Relaxed structures: P213 FeSi(100) on P42/mnm TiO2(100)

2 cells of FeSi(100) on 3 of TiO2(100), with [010] along [010]; the film is strained by +4.3% and +0.9% in the plane and −1.6% along its normal. The learned potential PET-MAD placed the film on the substrate, for up to three pairs of terminations. DFT then relaxed up to 6 Å on each side of the interface, with the rest of the substrate held and the rest of the film rigid, and the same atoms of each slab alone.

The interface (44 Fe, 48 O, 44 Si and 24 Ti atoms), relaxed in r2SCAN+rVV10:
160
Lattice="0 4.5875 0 -8.8722 0 0 0 0 56" pbc="T T F"
O -5.917 1.715 7.053
O -2.959 1.715 7.053
O -0.002 1.715 7.053
Ti -7.397 2.211 8.028
Ti -4.44 2.211 8.028
Ti -1.482 2.211 8.028
O -8.87 3.413 8.81
O -5.912 3.413 8.81
O -2.955 3.413 8.81
O -7.392 1.005 9.397
O -4.435 1.005 9.397
O -1.478 1.005 9.397
Ti -5.925 4.555 10.27
Ti -2.967 4.555 10.27
Ti -0.01 4.555 10.27
O -7.394 3.74 11.165
O -4.437 3.74 11.165
O -1.479 3.74 11.165
O -5.914 1.45 11.679
O -2.957 1.45 11.679
O 0.001 1.45 11.679
Ti -7.394 2.294 12.583
Ti -4.436 2.294 12.583
Ti -1.479 2.294 12.583
O -5.915 3.192 13.481
O -2.957 3.192 13.481
O 0 3.192 13.481
O -7.394 0.898 13.979
O -4.436 0.898 13.979
O -1.479 0.898 13.979
Ti -5.915 0 14.877
Ti -2.957 0 14.877
Ti 0 0 14.877
O -7.394 3.689 15.775
O -4.436 3.689 15.775
O -1.479 3.689 15.775
O -5.915 1.396 16.273
O -2.957 1.396 16.273
O 0 1.396 16.273
Ti -7.394 2.294 17.171
Ti -4.436 2.294 17.171
Ti -1.479 2.294 17.171
O -5.915 3.192 18.069
O -2.957 3.192 18.069
O 0 3.192 18.069
O -7.394 0.898 18.567
O -4.436 0.898 18.567
O -1.479 0.898 18.567
Ti -5.915 0 19.465
Ti -2.957 0 19.465
Ti 0 0 19.465
O -4.438 3.689 20.338
O -7.404 3.692 20.387
O -1.467 3.696 20.385
O -5.952 1.379 20.91
O -2.918 1.389 20.892
O 0 1.402 20.92
Ti -4.429 2.255 21.664
Ti -7.436 2.324 21.784
Ti -1.438 2.33 21.788
O -5.88 3.266 22.625
O -2.995 3.281 22.608
O -8.87 3.233 22.74
O -4.415 1.03 23.133
O -7.459 1.033 23.337
O -1.432 1.025 23.321
Ti -2.875 0.049 23.845
Ti -5.989 0.061 23.824
Ti -8.848 4.391 24.326
O -1.728 3.67 24.895
O -7.118 3.738 24.997
O -4.629 0.11 25.323
Si -4.727 1.304 26.625
Fe -5.717 3.508 26.556
Fe -1.129 3.657 26.625
Si -0.29 1.337 26.723
Si -7.841 3.452 27.421
Fe -6.9 1.304 27.549
Si -3.359 3.415 27.452
Fe -2.486 1.297 27.556
Fe -4.668 0.224 28.684
Fe -0.223 0.249 28.767
Si -5.598 2.646 28.807
Si -1.143 2.648 28.816
Si -6.985 0.361 29.601
Si -2.553 0.362 29.605
Fe -7.909 2.535 29.718
Fe -3.481 2.527 29.703
Fe -5.695 3.592 30.884
Fe -1.267 3.59 30.899
Si -4.773 1.163 30.965
Si -0.335 1.171 30.975
Si -7.808 3.458 31.773
Si -3.372 3.458 31.773
Fe -6.879 1.298 31.861
Fe -2.443 1.298 31.861
Fe -4.661 0.234 33.051
Fe -0.225 0.234 33.051
Si -5.59 2.655 33.14
Si -1.154 2.655 33.14
Si -6.99 0.365 33.938
Si -2.554 0.365 33.938
Fe -7.918 2.525 34.024
Fe -3.482 2.525 34.024
Fe -5.699 3.592 35.216
Fe -1.262 3.592 35.216
Si -4.769 1.169 35.305
Si -0.333 1.169 35.305
Si -7.808 3.458 36.102
Si -3.372 3.458 36.102
Fe -6.879 1.298 36.191
Fe -2.443 1.298 36.191
Fe -4.661 0.234 37.381
Fe -0.225 0.234 37.381
Si -5.59 2.655 37.47
Si -1.154 2.655 37.47
Si -6.99 0.365 38.267
Si -2.554 0.365 38.267
Fe -7.918 2.525 38.354
Fe -3.482 2.525 38.354
Fe -5.699 3.592 39.546
Fe -1.262 3.592 39.546
Si -4.769 1.169 39.635
Si -0.333 1.169 39.635
Si -7.808 3.458 40.432
Si -3.372 3.458 40.432
Fe -6.879 1.298 40.52
Fe -2.443 1.298 40.52
Fe -4.661 0.234 41.71
Fe -0.225 0.234 41.71
Si -5.59 2.655 41.799
Si -1.154 2.655 41.799
Si -6.99 0.365 42.597
Si -2.554 0.365 42.597
Fe -7.918 2.525 42.683
Fe -3.482 2.525 42.683
Fe -5.699 3.592 43.875
Fe -1.262 3.592 43.875
Si -4.769 1.169 43.964
Si -0.333 1.169 43.964
Fe -6.88 1.294 44.845
Fe -2.444 1.294 44.845
Si -7.807 3.466 44.75
Si -3.37 3.466 44.75
Fe -4.663 0.234 46.022
Fe -0.227 0.234 46.022
Si -5.595 2.658 46.111
Si -1.159 2.658 46.111
Si -6.982 0.35 46.923
Si -2.546 0.35 46.923
Fe -7.925 2.548 46.958
Fe -3.489 2.548 46.958
Fe -5.65 3.554 48.184
Fe -1.214 3.554 48.184
Si -4.792 1.175 48.359
Si -0.356 1.175 48.359
Fe -6.999 1.295 48.989
Fe -2.563 1.295 48.989
Si -7.809 3.615 49.005
Si -3.373 3.615 49.005

The strained slab of P213 FeSi(100) alone (44 Fe and 44 Si atoms), relaxed in r2SCAN+rVV10:
88
Lattice="0 4.5875 0 -8.8722 0 0 0 0 35.84" pbc="T T F"
Si -4.807 1.316 6.758
Si -0.371 1.316 6.758
Fe -5.591 3.591 6.762
Fe -1.155 3.592 6.762
Si -7.79 3.5 7.437
Si -3.354 3.501 7.437
Fe -6.941 1.304 7.592
Fe -2.505 1.304 7.592
Fe -4.665 0.265 8.819
Fe -0.229 0.265 8.819
Si -5.595 2.655 8.862
Si -1.159 2.656 8.862
Si -6.989 0.383 9.661
Si -2.553 0.383 9.66
Fe -7.918 2.554 9.756
Fe -3.481 2.554 9.756
Fe -5.703 3.609 10.95
Fe -1.267 3.609 10.95
Si -4.778 1.195 11.027
Si -0.342 1.195 11.027
Si -7.815 3.479 11.827
Si -3.379 3.479 11.827
Fe -6.886 1.319 11.916
Fe -2.45 1.319 11.916
Fe -4.668 0.255 13.105
Fe -0.232 0.255 13.105
Si -5.597 2.676 13.194
Si -1.161 2.676 13.194
Si -6.997 0.386 13.992
Si -2.561 0.386 13.992
Fe -7.925 2.546 14.079
Fe -3.489 2.546 14.079
Fe -5.706 3.613 15.271
Fe -1.27 3.613 15.271
Si -4.776 1.19 15.359
Si -0.34 1.19 15.359
Fe -6.886 1.319 16.245
Fe -2.45 1.319 16.245
Si -7.815 3.479 16.157
Si -3.379 3.479 16.157
Fe -4.668 0.255 17.435
Fe -0.232 0.255 17.435
Si -5.597 2.676 17.524
Si -1.161 2.676 17.524
Si -6.997 0.386 18.322
Si -2.561 0.386 18.322
Fe -7.925 2.546 18.408
Fe -3.489 2.546 18.408
Fe -5.706 3.613 19.6
Fe -1.27 3.613 19.6
Si -4.776 1.19 19.689
Si -0.34 1.19 19.689
Si -7.815 3.479 20.486
Si -3.379 3.479 20.486
Fe -6.886 1.319 20.575
Fe -2.45 1.319 20.575
Fe -4.668 0.255 21.765
Fe -0.232 0.255 21.765
Si -5.597 2.676 21.854
Si -1.161 2.676 21.854
Si -6.997 0.386 22.651
Si -2.561 0.386 22.651
Fe -7.925 2.546 22.738
Fe -3.489 2.546 22.738
Fe -5.706 3.613 23.93
Fe -1.27 3.613 23.93
Si -4.776 1.19 24.019
Si -0.34 1.19 24.019
Si -7.814 3.487 24.805
Si -3.378 3.487 24.805
Fe -6.887 1.315 24.9
Fe -2.451 1.315 24.9
Fe -4.67 0.255 26.076
Fe -0.234 0.255 26.076
Si -5.602 2.679 26.166
Si -1.166 2.679 26.166
Si -6.989 0.371 26.977
Si -2.553 0.371 26.977
Fe -7.932 2.569 27.012
Fe -3.496 2.569 27.012
Fe -5.657 3.575 28.238
Fe -1.221 3.575 28.238
Si -4.799 1.196 28.413
Si -0.363 1.196 28.413
Fe -7.006 1.316 29.043
Fe -2.57 1.316 29.043
Si -7.816 3.636 29.059
Si -3.38 3.636 29.059
